Relaxed surfaces of AgGa7Al4Ti4 (P-42m)

Miller indices refer to the conventional cell with roughly a = 5.4 Å, c = 8.6 Å. A slab's termination, or an adsorbate's site, needn't be the most stable one. Unless it was free, the lattice is the bulk crystal's, which may come from another functional.

A (101) slab (3 Ag, 12 Al, 21 Ga and 12 Ti atoms), relaxed in r2SCAN with the first 16 atoms held:
48
Lattice="5.3433 0 0 0 10.2877 0 0 0 26.191" pbc="T T F"
Ti 3.97 2.113 11.941
Ga 1.304 2.241 11.938
Ag 0 4.737 11.929
Al 2.672 4.737 11.929
Ga 1.304 7.233 11.919
Ti 3.97 7.361 11.916
Ga 0 9.881 11.929
Al 2.672 9.881 11.929
Ga 4.039 5.878 14.148
Ti 1.374 0.765 14.16
Al 0 3.35 14.212
Ga 2.672 3.35 14.212
Al 0 8.493 14.212
Ga 2.672 8.493 14.212
Ga 4.039 0.821 14.275
Ti 1.374 5.934 14.264
Ag 0.034 7.599 7.19
Ga 1.363 10.236 7.218
Al 2.779 7.59 7.347
Al 2.713 2.306 7.394
Ga 5.28 2.31 7.406
Ga 1.385 5.316 7.361
Ti 4.042 4.894 7.506
Ti 4.032 10.1 7.496
Ti 1.37 3.566 9.454
Ga 2.69 6.142 9.647
Al 5.337 6.155 9.643
Ti 1.36 8.726 9.634
Ga 4.035 8.677 9.647
Ga 2.672 0.973 9.666
Al 5.338 0.972 9.692
Ga 4.044 3.576 9.748
Ag 5.34 1.946 16.509
Al 2.665 1.961 16.47
Ga 1.295 4.474 16.456
Ga 0.006 7.123 16.485
Al 2.666 7.112 16.452
Ga 1.312 9.748 16.455
Ti 3.953 4.568 16.599
Ti 3.971 9.607 16.569
Ti 1.404 8.297 18.626
Ti 1.455 3.181 18.721
Al 0.072 5.724 18.735
Ga 2.626 5.784 18.743
Al 0.069 0.467 18.776
Ga 2.626 0.558 18.77
Ga 4.112 2.815 18.811
Ga 4.092 8.108 18.936

A (001) slab (2 Ag, 8 Al, 14 Ga and 8 Ti atoms), relaxed in r2SCAN with the first 16 atoms held:
32
Lattice="5.3433 0 0 0 5.3433 0 0 0 30.1545" pbc="T T F"
Al 0 0 11.746
Ga 2.672 0 11.746
Ga 0 2.672 11.746
Al 2.672 2.672 11.746
Ti 3.97 1.374 13.905
Ti 1.374 3.97 13.905
Ga 1.304 1.304 14.013
Ga 4.039 4.039 14.013
Ag 0 0 16.141
Al 2.672 0 16.141
Al 0 2.672 16.141
Ga 2.672 2.672 16.141
Ga 4.039 1.304 18.269
Ga 1.304 4.039 18.269
Ti 1.374 1.374 18.377
Ti 3.97 3.97 18.377
Ag 0 0 7.287
Ga 2.672 2.672 7.313
Al 2.672 0 7.449
Al 0 2.672 7.449
Ga 4.018 1.325 9.534
Ga 1.325 4.018 9.534
Ti 1.355 1.355 9.584
Ti 3.988 3.988 9.584
Al 0 0 20.547
Ga 2.672 0 20.577
Ga 0 2.672 20.577
Al 2.672 2.672 20.569
Ti 4.008 1.335 22.673
Ti 1.335 4.008 22.673
Ga 1.334 1.334 22.847
Ga 4.009 4.009 22.847

A (111) slab (6 Ag, 24 Al, 42 Ga and 24 Ti atoms), relaxed in r2SCAN with the first 40 atoms held:
96
Lattice="10.2877 0 0 4.7372 14.0569 0 0 0 25.1278" pbc="T T F"
Ga 8.653 1.338 10.821
Ga 2.241 4.947 10.835
Ga 7.233 4.935 10.821
Ga 5.878 8.366 10.821
Ga 4.458 11.964 10.821
Ga 9.754 11.976 10.835
Ga 3.596 1.42 10.918
Ga 11.109 8.448 10.918
Al 0.981 0.387 11.717
Al 6.125 0.387 11.717
Al 4.737 3.902 11.717
Al 9.881 3.902 11.717
Al 3.35 7.416 11.717
Al 8.493 7.416 11.717
Al 7.106 10.93 11.717
Al 12.25 10.93 11.717
Ti 2.113 2.923 12.569
Ti 7.361 2.907 12.55
Ti 11.052 6.338 12.569
Ti 5.934 6.405 12.649
Ti 4.586 9.935 12.55
Ti 9.626 9.951 12.569
Ti 8.277 13.366 12.569
Ti 13.447 13.434 12.649
Ag 4.737 1.871 13.452
Ga 9.881 1.871 13.452
Ga 3.35 5.385 13.452
Ga 8.493 5.385 13.452
Ga 7.106 8.899 13.452
Ag 12.25 8.899 13.452
Ga 5.718 12.413 13.452
Ga 10.862 12.413 13.452
Ga 2.241 0.885 14.307
Ga 7.233 0.873 14.293
Ga 5.878 4.304 14.293
Ga 4.458 7.902 14.293
Ga 9.754 7.914 14.307
Ga 13.391 11.332 14.293
Ga 11.109 4.386 14.389
Ga 8.333 11.415 14.389
Ga 3.787 5.581 7.518
Ga 11.307 12.568 7.522
Ga 10.651 2.195 7.594
Ga 9.107 5.715 7.555
Ga 6.361 12.536 7.574
Al 2.496 0.885 8.127
Al 11.375 4.575 8.179
Al 4.811 7.879 8.241
Al 7.606 0.809 8.256
Al 6.105 4.578 8.261
Al 9.934 8.017 8.272
Al 8.59 11.5 8.3
Al 13.643 11.632 8.261
Ti 3.501 3.348 9.045
Ti 8.72 3.452 9.129
Ti 7.371 6.958 9.124
Ti 12.399 6.996 9.103
Ti 11.063 10.412 9.127
Ti 9.634 13.997 9.092
Ti 14.928 14.025 9.091
Ti 5.918 10.449 9.175
Ga 6.088 2.4 9.757
Ga 3.311 9.443 9.781
Ga 8.432 9.43 9.883
Ga 1.019 2.447 10.064
Ag 4.725 5.932 10.073
Ga 9.914 5.924 10.055
Ga 7.123 12.978 10.061
Ag 12.262 12.966 10.086
Al 3.321 3.345 15.124
Al 8.474 3.336 15.068
Al 5.669 10.367 15.076
Al 12.287 6.848 15.236
Al 7.12 6.879 15.235
Al 14.649 13.909 15.235
Al 10.893 10.433 15.266
Al 9.506 13.905 15.26
Ti 11.057 2.304 16.023
Ti 9.623 5.886 16.029
Ti 8.265 9.312 16.015
Ti 6.851 12.918 16.026
Ti 12.15 12.928 16.019
Ti 4.598 5.818 16.066
Ti 5.943 2.354 16.162
Ti 3.19 9.384 16.166
Ga 7.064 4.788 16.832
Ga 10.761 8.294 16.789
Ga 3.24 1.253 16.934
Ga 8.424 1.29 16.886
Ga 5.632 8.308 16.876
Ga 4.239 11.84 16.885
Ag 1.841 4.862 17.043
Ag 9.348 11.825 16.987
Ga 6.474 10.679 17.54
Ga 4.04 3.579 17.644
Ga 9.269 3.652 17.551

A (101) slab (2 Ag, 8 Al, 14 Ga and 8 Ti atoms), relaxed in RPBE with the first 16 atoms held:
32
Lattice="5.4429 0 0 0 10.4574 0 0 0 21.7484" pbc="T T F"
Ti 1.402 3.581 9.632
Ga 4.116 8.784 9.626
Al 0 0.979 9.688
Ga 2.721 0.979 9.688
Al 0 6.208 9.688
Ga 2.721 6.208 9.688
Ti 1.402 8.835 9.744
Ga 4.116 3.632 9.751
Ti 4.041 2.122 12.026
Ga 1.327 2.25 12.017
Ag 0 4.792 12.012
Al 2.721 4.792 12.012
Ga 1.327 7.333 12.007
Ti 4.041 7.461 11.998
Ga 0 10.02 12.012
Al 2.721 10.02 12.012
Ag 0.043 7.683 7.174
Ga 1.386 10.392 7.214
Ga 1.396 5.232 7.269
Al 2.751 2.406 7.405
Ga 5.386 2.424 7.374
Al 2.809 7.683 7.357
Ti 4.1 4.997 7.492
Ti 4.097 10.278 7.475
Ti 1.413 0.749 14.19
Al 0.058 3.28 14.321
Ti 1.47 5.998 14.283
Al 0.06 8.566 14.292
Ga 2.679 8.606 14.335
Ga 2.682 3.338 14.374
Ga 4.188 5.755 14.421
Ga 4.146 0.609 14.51

A (101) slab (2 Ag, 8 Al, 14 Ga and 8 Ti atoms), relaxed in RPBE with the first 16 atoms held:
32
Lattice="5.4429 0 0 0 10.4574 0 0 0 21.7484" pbc="T T F"
Ag 0.043 7.683 5.924
Ga 1.396 5.232 6.019
Ga 1.386 10.392 5.964
Ga 5.386 2.424 6.124
Al 2.809 7.683 6.107
Al 2.751 2.406 6.155
Ti 4.1 4.997 6.242
Ti 4.097 10.278 6.225
Al 0 0.979 8.438
Ga 2.721 0.979 8.438
Ti 1.402 3.581 8.382
Al 0 6.208 8.438
Ga 2.721 6.208 8.438
Ga 4.116 8.784 8.376
Ga 4.116 3.632 8.501
Ti 1.402 8.835 8.494
Ga 1.34 2.292 10.735
Ga 1.324 7.379 10.735
Al 2.73 10.043 10.739
Al 2.712 4.822 10.761
Ag 5.424 4.808 10.781
Ga 0.015 10.055 10.766
Ti 4.046 2.133 10.895
Ti 4.031 7.479 10.876
Ti 1.434 0.8 12.918
Ti 1.481 6.049 13.018
Al 0.084 3.325 13.101
Ga 2.687 3.404 13.136
Al 0.088 8.619 13.069
Ga 2.686 8.673 13.099
Ga 4.198 5.752 13.191
Ga 4.17 0.592 13.273

A (101) slab (2 Ag, 8 Al, 14 Ga and 8 Ti atoms), relaxed in RPBE with the first 16 atoms held:
32
Lattice="5.4429 0 0 0 10.4574 0 0 0 21.7484" pbc="T T F"
Ga 4.146 0.609 5.988
Ga 2.682 3.338 6.124
Ga 4.188 5.755 6.078
Al 0.058 3.28 6.177
Ti 1.47 5.998 6.215
Al 0.06 8.566 6.207
Ga 2.679 8.606 6.163
Ti 1.413 0.749 6.308
Ti 4.041 2.122 8.472
Ga 1.327 2.25 8.481
Ag 0 4.792 8.486
Al 2.721 4.792 8.486
Ga 1.327 7.333 8.491
Ti 4.041 7.461 8.501
Ga 0 10.02 8.486
Al 2.721 10.02 8.486
Ga 4.124 3.586 10.716
Ga 2.72 0.945 10.817
Al 0.001 0.951 10.79
Al 0.012 6.201 10.841
Ga 2.728 6.18 10.847
Ti 1.391 8.813 10.85
Ga 4.114 8.762 10.836
Ti 1.4 3.564 10.971
Ti 4.128 4.943 12.996
Ti 4.118 10.23 13.01
Ga 5.396 2.346 13.131
Al 2.78 2.351 13.119
Al 2.846 7.646 13.167
Ga 1.425 5.241 13.258
Ga 1.406 10.375 13.305
Ag 0.058 7.651 13.369

A (101) slab with H added as an adsorbate (2 Ag, 8 Al, 14 Ga, 1 H and 8 Ti atoms), relaxed in RPBE with the first 16 atoms held:
33
Lattice="5.4429 0 0 0 10.4574 0 0 0 21.7484" pbc="T T F"
Ag 0.043 7.683 5.924
Ga 1.396 5.232 6.019
Ga 1.386 10.392 5.964
Ga 5.386 2.424 6.124
Al 2.809 7.683 6.107
Al 2.751 2.406 6.155
Ti 4.1 4.997 6.242
Ti 4.097 10.278 6.225
Al 0 0.979 8.438
Ga 2.721 0.979 8.438
Ti 1.402 3.581 8.382
Al 0 6.208 8.438
Ga 2.721 6.208 8.438
Ga 4.116 8.784 8.376
Ga 4.116 3.632 8.501
Ti 1.402 8.835 8.494
Ga 1.357 2.301 10.744
Al 2.768 10.058 10.711
Al 2.692 4.825 10.77
Ag 5.427 4.802 10.779
Ga 1.34 7.39 10.773
Ga 0.041 10.078 10.758
Ti 4.064 2.139 10.861
Ti 4.06 7.478 10.875
Ti 1.465 0.775 12.914
Ga 2.782 8.731 13.039
Al 0.088 3.301 13.113
Ga 4.1 5.631 13.135
Ti 1.381 6.074 13.087
Al 0.143 8.604 13.108
Ga 2.677 3.309 13.174
Ga 4.213 0.639 13.305
H 0.407 7.209 14.231

A (101) slab with H added as an adsorbate (2 Ag, 8 Al, 14 Ga, 1 H and 8 Ti atoms), relaxed in RPBE with the first 16 atoms held:
33
Lattice="5.4429 0 0 0 10.4574 0 0 0 21.7484" pbc="T T F"
Ga 4.146 0.609 5.988
Ga 2.682 3.338 6.124
Ga 4.188 5.755 6.078
Al 0.058 3.28 6.177
Ti 1.47 5.998 6.215
Al 0.06 8.566 6.207
Ga 2.679 8.606 6.163
Ti 1.413 0.749 6.308
Ti 4.041 2.122 8.472
Ga 1.327 2.25 8.481
Ag 0 4.792 8.486
Al 2.721 4.792 8.486
Ga 1.327 7.333 8.491
Ti 4.041 7.461 8.501
Ga 0 10.02 8.486
Al 2.721 10.02 8.486
Ga 4.129 3.594 10.745
Al 0.028 0.941 10.759
Ga 2.741 0.943 10.804
Ga 2.711 6.192 10.848
Al 5.416 6.195 10.828
Ti 1.391 8.816 10.835
Ga 4.115 8.775 10.835
Ti 1.41 3.568 10.961
Ti 4.153 10.27 12.997
Ga 0.05 2.298 13.07
Ti 4.046 4.915 13.066
Al 2.83 2.398 13.151
Ga 1.359 5.342 13.171
Al 2.834 7.696 13.169
Ga 1.451 10.349 13.316
Ag 0.023 7.689 13.364
H 3.121 3.803 14.267

A (101) slab with H added as an adsorbate (2 Ag, 8 Al, 14 Ga, 1 H and 8 Ti atoms), relaxed in RPBE with the first 16 atoms held:
33
Lattice="5.4429 0 0 0 10.4574 0 0 0 21.7484" pbc="T T F"
Ga 4.146 0.609 5.988
Ga 2.682 3.338 6.124
Ga 4.188 5.755 6.078
Al 0.058 3.28 6.177
Ti 1.47 5.998 6.215
Al 0.06 8.566 6.207
Ga 2.679 8.606 6.163
Ti 1.413 0.749 6.308
Ti 4.041 2.122 8.472
Ga 1.327 2.25 8.481
Ag 0 4.792 8.486
Al 2.721 4.792 8.486
Ga 1.327 7.333 8.491
Ti 4.041 7.461 8.501
Ga 0 10.02 8.486
Al 2.721 10.02 8.486
Ga 4.106 3.575 10.712
Al 0.021 0.934 10.822
Ga 2.744 0.96 10.795
Ga 2.702 6.175 10.83
Ti 1.374 8.818 10.834
Al 5.434 6.21 10.856
Ga 4.099 8.756 10.855
Ti 1.378 3.578 10.96
Ti 4.074 4.928 12.986
Al 2.727 2.367 13.11
Ga 5.343 2.381 13.128
Al 2.751 7.628 13.118
Ti 4.076 10.213 13.055
Ga 1.37 5.215 13.28
Ga 1.351 10.393 13.293
Ag 5.393 7.589 13.412
H 5.364 9.544 14.262
